Relaxed structures: Fm-3m Pt(111) on P63/mmc Ti3SiC2(0001)

4 cells of Pt(111) on 3 of Ti3SiC2(0001), with [1-10] along [1-100]; the film is strained by −4.6% and −4.6% in the plane and +6.1% along its normal. The learned potential PET-MAD placed the film on the substrate, for up to three pairs of terminations. DFT then relaxed up to 6 Å on each side of the interface, with the rest of the substrate held and the rest of the film rigid, and the same atoms of each slab alone.

The strained slab of Fm-3m Pt(111) alone (Pt24), relaxed in r2SCAN+rVV10:
24
Lattice="0 5.3107 0 -4.5992 -2.6554 0 0 0 25.6" pbc="T T F"
Pt -2.486 0.872 6.756
Pt -0.186 2.2 6.756
Pt -2.486 3.528 6.755
Pt -0.186 4.855 6.755
Pt -3.781 0.462 9.194
Pt -1.482 1.79 9.194
Pt -3.781 3.117 9.194
Pt -1.482 4.445 9.194
Pt -2.672 -1.466 11.603
Pt -0.373 -0.138 11.603
Pt -2.672 1.189 11.603
Pt -0.373 2.517 11.603
Pt -3.885 -2.018 14.022
Pt -1.585 -0.691 14.022
Pt -3.885 0.637 14.022
Pt -1.585 1.965 14.022
Pt -3.12 -0.695 16.421
Pt -0.82 0.632 16.421
Pt -3.12 1.96 16.421
Pt -0.82 3.288 16.421
Pt -2.356 0.634 18.876
Pt -0.056 1.961 18.876
Pt -2.356 3.289 18.876
Pt -0.056 4.617 18.876

The interface (C12Pt24Si6Ti18), relaxed in r2SCAN+rVV10:
60
Lattice="0 5.3107 0 -4.5992 -2.6554 0 0 0 43.2" pbc="T T F"
Ti -3.068 -1.77 6.69
Ti -1.535 0.885 6.69
Ti -0.002 3.54 6.69
C -3.067 1.769 7.735
C -0.001 1.769 7.735
C -1.534 4.424 7.735
Ti -3.068 0 9.048
Ti -0.002 0 9.048
Ti -1.535 2.656 9.048
C -1.533 0.884 10.325
C -3.066 3.539 10.325
C 0 3.539 10.325
Ti -1.533 -0.885 11.424
Ti -3.066 1.77 11.424
Ti 0 1.77 11.424
Si -3.066 0 13.448
Si 0 0 13.448
Si -1.533 2.655 13.448
Ti -1.533 -0.885 15.472
Ti -3.066 1.77 15.472
Ti 0 1.77 15.472
C -3.066 -1.77 16.58
C -1.533 0.885 16.58
C 0 3.541 16.58
Ti -3.069 0 17.853
Ti -1.53 2.655 17.854
Ti 0 5.305 17.854
C -3.084 1.756 19.139
C 0 1.786 19.14
C -1.516 4.411 19.138
Ti -1.535 0.879 20.206
Ti -3.068 3.536 20.208
Ti -0.003 3.536 20.297
Si -2.795 -0.159 22.26
Si -0.001 0.303 22.26
Si -1.813 2.484 22.256
Pt -0.011 3.527 23.339
Pt -2.269 -0.484 24.518
Pt -0.009 0.917 24.518
Pt -2.349 2.17 24.512
Pt -3.847 -0.465 26.878
Pt -1.544 0.851 26.912
Pt -3.854 2.166 26.855
Pt -1.535 3.505 26.873
Pt -2.971 -1.627 29.32
Pt -0.67 -0.302 29.299
Pt -2.976 1.03 29.298
Pt -0.673 2.354 29.291
Pt -4.373 -1.4 31.713
Pt -2.074 -0.072 31.713
Pt -4.373 1.255 31.713
Pt -2.074 2.583 31.713
Pt -3.608 -0.077 34.113
Pt -1.309 1.251 34.113
Pt -3.608 2.578 34.113
Pt -1.309 3.906 34.113
Pt -2.844 -1.403 36.567
Pt -0.544 -0.076 36.567
Pt -2.844 1.252 36.567
Pt -0.544 2.58 36.567
